Relaxed structures: Fm-3m K2PdCl6(111) on P63/mmc InGaO3(0001)

1 cell of K2PdCl6(111) on 4 of InGaO3(0001), with [1-10] along [11-20]; the film is strained by −2.3% and −2.3% in the plane and +2.0% along its normal. The learned potential PET-MAD placed the film on the substrate, for up to three pairs of terminations. DFT then relaxed up to 6 Å on each side of the interface, with the rest of the substrate held and the rest of the film rigid, and the same atoms of each slab alone.

The interface (24 Cl, 12 Ga, 12 In, 8 K, 36 O and 4 Pd atoms), relaxed in r2SCAN+rVV10:
96
Lattice="-6.643 0 0 3.3215 -5.753 0 0 0 56" pbc="T T F"
O -2.057 -3.109 7.43
O -3.718 -0.233 7.43
Ga -1.288 -4.582 8.131
Ga -2.949 -1.706 8.131
O -1.617 -4.769 9.912
O -3.278 -1.892 9.912
O 1.619 -4.818 9.994
O -0.042 -1.941 9.994
In 1.618 -2.9 10.95
In -0.043 -0.024 10.95
In 0.03 -5.734 11.106
In -1.631 -2.858 11.106
O -3.312 -3.828 12.037
O -4.972 -0.952 12.037
O -0.011 -3.84 12.114
O -1.672 -0.963 12.114
Ga -3.322 -3.835 14.031
Ga 0 -3.835 14.031
O -1.661 -2.877 14.031
O 1.661 -2.877 14.031
Ga -4.982 -0.959 14.031
Ga -1.661 -0.959 14.031
O -3.322 0 14.031
O 0 0 14.031
O -3.322 -3.835 15.986
O 0 -3.835 15.986
O -4.982 -0.959 15.986
O -1.661 -0.959 15.986
In -1.661 -2.877 17.038
In 1.661 -2.877 17.038
In -3.322 0 17.038
In 0 0 17.038
O -1.661 -4.794 18.089
O 1.661 -4.794 18.089
O -3.322 -1.918 18.089
O 0 -1.918 18.089
Ga -1.661 -4.794 20.044
Ga 1.661 -4.794 20.044
O -1.661 -2.877 20.044
O 1.661 -2.877 20.044
Ga -3.322 -1.918 20.044
Ga 0 -1.918 20.044
O -3.322 0 20.044
O 0 0 20.044
O -1.661 -4.794 22.038
O 1.671 -4.783 21.96
O -3.329 -1.922 22.04
O 0.015 -1.914 21.961
In 1.642 -2.887 22.966
In -0.026 -0.015 22.953
In 0.044 -5.724 23.137
In -1.614 -2.853 23.137
O 0.063 -3.799 24.096
O -1.614 -0.932 24.073
O -3.348 -3.874 24.174
O -5.028 -0.962 24.174
Ga -3.83 -4.144 25.908
Ga -5.498 -1.243 25.91
O -3.304 -5.744 26.553
O -4.7 -2.715 26.552
Cl -4.375 -0.628 28.737
Cl 0.505 -3.551 28.805
Cl -2.728 -3.495 28.76
K -1.112 -0.659 28.964
Pd -1.127 -4.505 30.11
Cl -2.773 -5.47 31.461
Cl 0.47 -5.456 31.501
Cl -1.15 -2.661 31.519
K -4.46 -2.601 31.583
K -1.134 -4.512 34.349
Cl 2.188 -4.469 34.419
Cl -2.828 -1.653 34.423
Cl 0.564 -1.658 34.42
Pd -4.453 -2.594 35.78
Cl -2.827 -3.534 37.137
Cl 0.563 -3.537 37.133
Cl -4.463 -0.717 37.138
K -1.137 -0.677 37.209
K -4.455 -2.595 40.013
Cl -2.828 -5.488 40.087
Cl 0.564 -5.493 40.084
Cl -1.133 -2.551 40.083
Pd -1.132 -0.676 41.444
Cl 2.18 -4.552 42.802
Cl -2.758 -1.619 42.797
Cl 0.494 -1.617 42.801
K -1.137 -4.513 42.873
K -1.134 -0.675 45.668
Cl -2.754 -3.576 45.77
Cl 0.482 -3.571 45.778
Cl -4.452 -0.623 45.773
Pd -1.137 -4.508 47.154
K -4.463 -2.59 48.329
Cl -2.778 -5.454 48.488
Cl 0.493 -5.453 48.503
Cl -1.146 -2.619 48.498

The strained slab of Fm-3m K2PdCl6(111) alone (24 Cl, 8 K and 4 Pd atoms), relaxed in r2SCAN+rVV10:
36
Lattice="-6.643 0 0 3.3215 -5.753 0 0 0 33.6" pbc="T T F"
Cl -2.764 -3.567 6.914
Cl 0.509 -3.565 6.915
Cl -4.45 -0.646 6.911
K -1.128 -0.677 7.077
Pd -1.128 -4.513 8.254
Cl -2.748 -5.449 9.63
Cl 0.488 -5.447 9.637
Cl -1.132 -2.645 9.635
K -4.453 -2.594 9.743
K -1.134 -4.51 12.536
Cl 2.188 -4.467 12.606
Cl -2.829 -1.651 12.61
Cl 0.564 -1.656 12.607
Pd -4.454 -2.592 13.967
Cl -2.828 -3.532 15.324
Cl 0.563 -3.535 15.32
Cl -4.464 -0.715 15.325
K -1.137 -0.675 15.396
K -4.456 -2.593 18.2
Cl -2.829 -5.486 18.274
Cl 0.564 -5.491 18.271
Cl -1.134 -2.549 18.27
Pd -1.132 -0.674 19.63
Cl 2.179 -4.55 20.988
Cl -2.758 -1.617 20.984
Cl 0.494 -1.615 20.988
K -1.137 -4.511 21.059
K -1.134 -0.673 23.855
Cl -2.755 -3.575 23.957
Cl 0.482 -3.569 23.965
Cl -4.452 -0.621 23.96
Pd -1.138 -4.506 25.341
K -4.463 -2.588 26.515
Cl -2.779 -5.452 26.675
Cl 0.492 -5.451 26.689
Cl -1.147 -2.617 26.685
